Relaxed point defects in PbB4O7 (Pmn21)

Each is one defect in a periodic cell, named by the atoms that it adds and removes. Nearby atoms may have rearranged, and its site needn't be the most stable one. Unless it was free, the lattice is the bulk crystal's, which may come from another functional.

One O vacancy (B40O69Pb10), relaxed in r2SCAN:
119
Lattice="0 -4.4595 8.497 0 8.919 4.2485 -10.8579 13.3786 8.497" pbc="T T T"
B -1.328 3.69 2.166
O -1.497 3.444 3.576
O -3.096 6.129 3.567
B -2.711 3.032 4.176
B -2.708 7.473 4.179
B -4.151 5.244 4.363
O -2.388 2.806 5.68
O -2.372 7.253 5.684
O -3.961 9.977 5.698
O -3.906 5.461 5.751
O 0 -1.177 5.938
O -1.558 0.626 6.093
O -1.53 5.076 6.113
O -1.586 9.546 6.09
B -2.718 1.437 6.294
B -2.694 5.894 6.317
B -2.74 10.377 6.293
B -1.321 -0.773 6.405
B -1.307 3.669 6.409
Pb -5.424 7.568 6.441
B -1.324 8.154 6.41
O -1.482 -1.02 7.817
O -3.041 1.646 7.805
O -1.463 3.407 7.819
O -3.004 6.112 7.818
O -1.474 7.904 7.821
O -7.771 10.612 7.788
O -3.051 10.592 7.801
O -9.367 12.347 7.815
O -5.387 5.612 8.041
O -5.417 10.105 8.085
O -3.832 3.828 8.219
O -6.982 8.312 8.187
O -3.851 8.297 8.204
O -3.891 12.773 8.242
O -5.509 14.614 8.305
B -2.682 3.004 8.422
B -2.683 7.477 8.419
O -7.031 12.817 8.381
B -4.075 5.221 8.528
B -6.745 9.703 8.527
B -4.093 9.696 8.529
B -8.165 11.948 8.451
B -6.89 14.223 8.744
O -2.385 2.795 9.93
O -3.936 5.48 9.942
O -2.38 7.265 9.925
O -6.91 9.937 9.94
O -3.932 9.934 9.944
O -8.505 11.678 9.926
O -8.447 16.168 9.856
O -10.855 16.662 10.199
O -9.213 13.977 10.283
B -8.01 14.772 10.306
O -1.574 0.628 10.364
O -1.564 5.076 10.351
B -2.725 5.899 10.543
B -8.132 10.336 10.538
B -2.746 1.438 10.56
B -9.514 12.602 10.642
B -9.515 17.038 10.64
B -1.326 3.674 10.66
Pb -5.426 7.546 10.688
Pb -5.397 11.959 10.699
O -7.69 15.027 11.932
O -3.039 6.121 12.049
O -7.819 10.562 12.045
O -9.34 16.749 12.029
O -1.49 3.416 12.069
O -9.363 12.366 12.055
O -5.42 5.645 12.307
O -5.428 10.094 12.327
O -6.98 12.739 12.44
O -3.858 3.852 12.494
O -6.994 8.295 12.466
O -3.863 8.293 12.473
B -8.153 7.467 12.644
B -8.11 16.36 12.597
B -2.694 7.482 12.666
B -8.151 11.937 12.651
B -6.726 14.148 12.725
B -6.75 5.247 12.758
B -4.102 5.252 12.786
B -6.757 9.689 12.784
B -4.103 9.686 12.789
Pb -10.84 14.732 12.784
Pb -10.856 19.206 12.808
O -6.895 14.394 14.146
O -8.448 16.156 14.126
O -6.903 5.487 14.173
O -8.476 7.25 14.157
O -2.38 7.271 14.173
O -6.907 9.938 14.199
O -3.954 9.932 14.204
O -8.472 11.717 14.157
O -10.849 16.631 14.429
O -10.855 21.15 14.442
O -9.276 13.999 14.549
O -9.282 9.532 14.586
O -9.281 18.426 14.572
B -8.109 14.814 14.742
B -8.113 5.901 14.779
B -8.123 10.359 14.793
B -9.529 8.136 14.902
B -9.532 12.611 14.881
B -9.522 17.034 14.875
Pb -5.47 7.605 14.996
Pb -5.438 12.027 14.975
O -7.84 10.608 16.287
O -9.385 12.394 16.294
O -7.794 15.039 16.266
O -9.365 16.788 16.288
O -6.999 12.779 16.678
B -8.169 11.963 16.877
Pb -10.848 10.271 17.063
Pb -10.848 14.719 17.063
Pb -10.848 19.19 17.063
O -10.857 16.653 18.702
O -9.267 13.983 18.853
